Relaxed crystal structures

Sr3ZrO5 (P-6m2), relaxed in r2SCAN:
{"group": "P-6m2", "cell": {"a": 3.611, "c": 13.053}, "sites": [["Sr", "1a", 0, 0, 0], ["Sr", "2h", "1/3", "2/3", 0.2373], ["Zr", "1f", "2/3", "1/3", 0.5], ["O", "1b", 0, 0, 0.5], ["O", "2i", "2/3", "1/3", 0.1184], ["O", "2i", "2/3", "1/3", 0.3467]]}

Sr3ZrO5 (Pnma), relaxed in r2SCAN:
{"group": "Pbnm", "cell": {"a": 5.73, "b": 5.64, "c": 18.027}, "sites": [["Zr", "4a", 0, 0, 0], ["O", "8d", 0.1946, 0.3068, 0.0092], ["O", "8d", -0.0418, -0.0111, 0.1171], ["Sr", "8d", -0.013, 0.5162, 0.1116], ["Sr", "4c", 0.0228, 0.024, 0.25], ["O", "4c", 0.0404, 0.4863, 0.25]]}

Sr3ZrO5 (Immm), relaxed in r2SCAN:
{"group": "Immm", "cell": {"a": 4.031, "b": 5.991, "c": 12.023}, "sites": [["Zr", "2a", 0, 0, 0], ["Sr", "2c", 0.5, 0.5, 0], ["Sr", "4j", 0.5, 0, 0.2157], ["O", "8l", 0, 0.2437, 0.1277], ["O", "2b", 0.5, 0, 0]]}

Sr3ZrO5 (P21), relaxed in r2SCAN:
{"group": "P2_1", "cell": {"a": 7.098, "b": 5.979, "c": 7.168, "beta": 77.29}, "sites": [["Zr", "2a", 0.1383, 0.25, 0.8106], ["O", "2a", 0.3793, 0.1753, 0.932], ["O", "2a", 0.8881, 0.2955, 0.7007], ["O", "2a", -0.0043, 0.9593, 0.9498], ["O", "2a", 0.2688, 0.0999, 0.5603], ["O", "2a", 0.2664, 0.5499, 0.6809], ["Sr", "2a", 0.3169, 0.7565, 0.9615], ["Sr", "2a", 0.942, 0.7223, 0.6645], ["Sr", "2a", 0.4191, 0.7791, 0.4074]]}

Sr3ZrO5 (Pnma), relaxed in r2SCAN:
{"group": "Pnma", "cell": {"a": 6.152, "b": 3.395, "c": 27.755}, "sites": [["Zr", "4c", 0.7544, 0.25, 0.1585], ["O", "4c", -0.0345, 0.75, 0.1759], ["O", "4c", 0.5419, 0.75, 0.142], ["O", "4c", 0.6234, 0.25, 0.2271], ["O", "4c", 0.8809, 0.25, 0.0892], ["O", "4c", 0.3646, 0.25, 0.0435], ["Sr", "4c", 0.3254, 0.75, 0.2249], ["Sr", "4c", 0.1849, 0.75, 0.0938], ["Sr", "4c", 0.6582, 0.75, 0.0441]]}

Sr3ZrO5 (P1), relaxed in r2SCAN:
{"group": "P1", "cell": {"a": 10.872, "b": 6.977, "c": 8.199, "alpha": 73.04, "beta": 78.88, "gamma": 92.99}, "sites": [["Zr", "1a", -0.185, 0.059, 0.0315], ["Zr", "1a", -0.1849, 0.0665, 0.529], ["Zr", "1a", 0.1935, -0.0549, -0.0332], ["Zr", "1a", 0.1926, -0.047, 0.4652], ["O", "1a", -0.1129, 0.3692, -0.0551], ["O", "1a", 0.1257, -0.3606, 0.5389], ["O", "1a", -0.2454, -0.2476, 0.0884], ["O", "1a", 0.2465, 0.2621, 0.3811], ["O", "1a", 0.2318, 0.264, -0.1439], ["O", "1a", -0.2232, -0.2548, 0.6303], ["O", "1a", 0.1522, -0.371, 0.0624], ["O", "1a", -0.1346, 0.3802, 0.4147], ["O", "1a", -0.3714, 0.1246, 0.0816], ["O", "1a", 0.3802, -0.103, 0.4386], ["O", "1a", 0.0005, -0.0176, 0.0056], ["O", "1a", 0.0055, 0.0194, 0.501], ["O", "1a", 0.3861, -0.0783, -0.0623], ["O", "1a", -0.3762, 0.0953, 0.576], ["O", "1a", -0.1789, 0.036, 0.2857], ["O", "1a", 0.1858, -0.0325, 0.2126], ["O", "1a", -0.1778, 0.085, 0.7728], ["O", "1a", 0.1844, -0.0668, 0.7218], ["O", "1a", 0.5014, 0.5063, 0.8612], ["O", "1a", 0.5054, 0.5048, 0.3725], ["Sr", "1a", 0.4104, 0.1931, 0.0907], ["Sr", "1a", 0.4096, 0.19, 0.5917], ["Sr", "1a", -0.4043, -0.177, 0.3844], ["Sr", "1a", -0.4023, -0.1787, 0.8806], ["Sr", "1a", 0.3085, -0.3817, 0.2811], ["Sr", "1a", 0.3078, -0.3846, 0.7759], ["Sr", "1a", -0.3018, 0.3953, 0.2321], ["Sr", "1a", -0.3032, 0.3942, 0.7373], ["Sr", "1a", 0.0525, 0.2821, 0.1645], ["Sr", "1a", 0.0592, 0.2778, 0.6746], ["Sr", "1a", -0.043, -0.2692, 0.341], ["Sr", "1a", -0.0541, -0.2662, 0.8275]]}

Sr3ZrO5 (P-4n2), relaxed in r2SCAN:
{"group": "P-4n2", "cell": {"a": 11.906, "c": 4.088}, "sites": [["Zr", "4g", 0.1247, 0.6247, 0.25], ["O", "4g", 0.2481, 0.7481, 0.25], ["O", "2c", 0, 0.5, 0.25], ["O", "4f", 0.6199, 0.8801, 0.25], ["O", "8i", 0.2449, 0.4943, 0.2404], ["O", "2a", 0, 0, 0], ["Sr", "4g", 0.6081, 0.1081, 0.25], ["Sr", "8i", 0.3483, 0.6132, 0.7294]]}

Sr3ZrO5 (Pmc21), relaxed in r2SCAN:
{"group": "Pmc2_1", "cell": {"a": 36.014, "b": 5.72, "c": 5.678}, "sites": [["O", "2a", 0, 0.8124, 0.013], ["Sr", "2a", 0, 0.7478, 0.471], ["Zr", "4c", 0.0579, 0.7502, -0.0021], ["O", "4c", 0.0654, 0.9509, 0.2976], ["O", "4c", 0.0505, 0.5491, 0.6983], ["O", "4c", 0.1159, 0.6903, 0.984], ["Sr", "4c", 0.1158, 0.7519, 0.5241], ["Zr", "4c", 0.1743, 0.7473, -0.0018], ["O", "4c", 0.1675, 0.9506, 0.2979], ["O", "4c", 0.18, 0.5543, 0.6932], ["O", "4c", 0.2323, 0.7971, 0.0132], ["Sr", "4c", 0.2291, 0.7638, 0.4762], ["Sr", "4c", 0.2986, 0.7244, 0.9658], ["O", "4c", 0.2979, 0.7089, 0.5161], ["Sr", "4c", 0.3654, 0.7779, 0.465], ["O", "4c", 0.3657, 0.7904, 0.0174], ["Sr", "4c", 0.4328, 0.7213, 0.9645], ["O", "4c", 0.4327, 0.7104, 0.5169], ["Sr", "2b", 0.5, 0.7788, 0.4645], ["O", "2b", 0.5, 0.7896, 0.0171]]}

Sr3ZrO5 (C2), relaxed in r2SCAN:
{"group": "C2", "cell": {"a": 23.748, "b": 8.221, "c": 13.235, "beta": 116.04}, "sites": [["Sr", "4c", 0.0176, 0, 0.371], ["Sr", "4c", 0.0205, 0.4903, 0.342], ["Sr", "4c", 0.0803, 0.4895, 0.1198], ["Sr", "4c", 0.0821, 0.9908, 0.1109], ["Sr", "4c", 0.1061, 0.7408, 0.619], ["Sr", "4c", 0.108, 0.2458, 0.6223], ["Sr", "4c", 0.1493, 0.0055, 0.8929], ["Sr", "4c", 0.1502, 0.4999, 0.8923], ["Sr", "4c", 0.1664, 0.7562, 0.3898], ["Sr", "4c", 0.1667, 0.2238, 0.3894], ["Sr", "4c", 0.2274, 0.2265, 0.1533], ["Sr", "4c", 0.227, 0.74, 0.1517], ["Zr", "4c", 0.0332, 0.745, 0.8763], ["Zr", "4c", 0.0335, 0.2414, 0.8782], ["Zr", "4c", 0.216, 0.4891, 0.6188], ["Zr", "4c", 0.2202, 0.9893, 0.6287], ["O", "2a", 0, 0.2113, 0], ["O", "2a", 0, 0.7698, 0], ["O", "2b", 0, 0.2012, 0.5], ["O", "2b", 0, 0.8074, 0.5], ["O", "4c", 0.0224, 0.9925, 0.8434], ["O", "4c", 0.0405, 0.4924, 0.9085], ["O", "4c", 0.0597, 0.2818, 0.2484], ["O", "4c", 0.0602, 0.7014, 0.247], ["O", "4c", 0.0715, 0.7023, 0.7645], ["O", "4c", 0.0744, 0.2672, 0.7694], ["O", "4c", 0.1189, 0.4929, 0.5122], ["O", "4c", 0.1216, 0.2061, 0.0139], ["O", "4c", 0.1227, 0.7878, 0.0083], ["O", "4c", 0.1309, 0.9912, 0.481], ["O", "4c", 0.1719, 0.9879, 0.7279], ["O", "4c", 0.1863, 0.9936, 0.2726], ["O", "4c", 0.1942, 0.482, 0.7553], ["O", "4c", 0.1948, 0.4901, 0.2268], ["O", "4c", 0.219, 0.7394, 0.6183], ["O", "4c", 0.2197, 0.2389, 0.6174], ["O", "4c", 0.2343, 0.4881, 0.4772], ["O", "4c", 0.2494, 0.1446, 0.997]]}

Sr3ZrO5 (C2/m), relaxed in r2SCAN:
{"group": "C2/m", "cell": {"a": 23.79, "b": 8.22, "c": 13.357, "beta": 117.44}, "sites": [["Zr", "8j", 0.3464, 0.249, 0.1236], ["Zr", "4i", 0.3448, 0, 0.6218], ["Zr", "4i", 0.3425, 0.5, 0.6274], ["O", "4e", 0.25, 0.25, 0], ["O", "4i", 0.3369, 0, 0.119], ["O", "4i", 0.3493, 0.5, 0.1204], ["O", "8j", 0.3643, 0.2261, 0.9841], ["O", "8j", 0.3197, 0.2417, 0.2553], ["O", "8j", 0.4413, 0.218, 0.2336], ["O", "4g", 0, 0.201, 0], ["O", "4h", 0, 0.1938, 0.5], ["O", "8j", 0.3396, 0.25, 0.6175], ["O", "4i", 0.433, 0, 0.7657], ["O", "4i", 0.3891, 0, 0.5166], ["O", "4i", 0.3002, 0, 0.729], ["O", "4i", 0.2548, 0, 0.4819], ["O", "4i", 0.4401, 0.5, 0.7362], ["O", "4i", 0.3624, 0.5, 0.4865], ["O", "4i", 0.3242, 0.5, 0.766], ["Sr", "4i", 0.2766, 0, 0.8922], ["Sr", "4i", 0.2737, 0.5, 0.8896], ["Sr", "4i", 0.452, 0, 0.1086], ["Sr", "4i", 0.4587, 0.5, 0.0935], ["Sr", "4i", 0.4143, 0.5, 0.3661], ["Sr", "4i", 0.4011, 0, 0.3426], ["Sr", "8j", 0.2776, 0.2684, 0.389], ["Sr", "8j", 0.4526, 0.2546, 0.6191], ["Sr", "8j", 0.3983, 0.2483, 0.8433]]}

Sr3ZrO5 (P-1), relaxed in r2SCAN:
{"group": "P-1", "cell": {"a": 6.881, "b": 8.188, "c": 10.928, "alpha": 78.75, "beta": 80.9, "gamma": 74.74}, "sites": [["Sr", "2i", 0.112, 0.1884, 0.2047], ["Sr", "2i", 0.1161, 0.6766, 0.2029], ["Sr", "2i", 0.2213, 0.072, 0.5482], ["Sr", "2i", 0.2244, 0.5436, 0.5583], ["Sr", "2i", 0.2741, 0.9531, 0.9208], ["Sr", "2i", 0.3142, 0.4173, 0.9113], ["Zr", "2i", 0.4417, 0.8195, 0.3122], ["Zr", "2i", 0.4557, 0.3169, 0.3087], ["O", "2i", 0.0319, 0.2045, 0.9934], ["O", "2i", 0.1235, 0.9082, 0.3483], ["O", "2i", 0.1433, 0.3468, 0.3906], ["O", "2i", 0.2415, 0.2683, 0.7156], ["O", "2i", 0.2451, 0.6858, 0.7522], ["O", "2i", 0.3526, 0.4065, 0.1319], ["O", "2i", 0.4138, 0.8414, 0.1198], ["O", "2i", 0.4214, 0.5663, 0.3408], ["O", "2i", 0.4642, 0.7862, 0.5064], ["O", "2i", 0.4819, 0.0664, 0.2864]]}
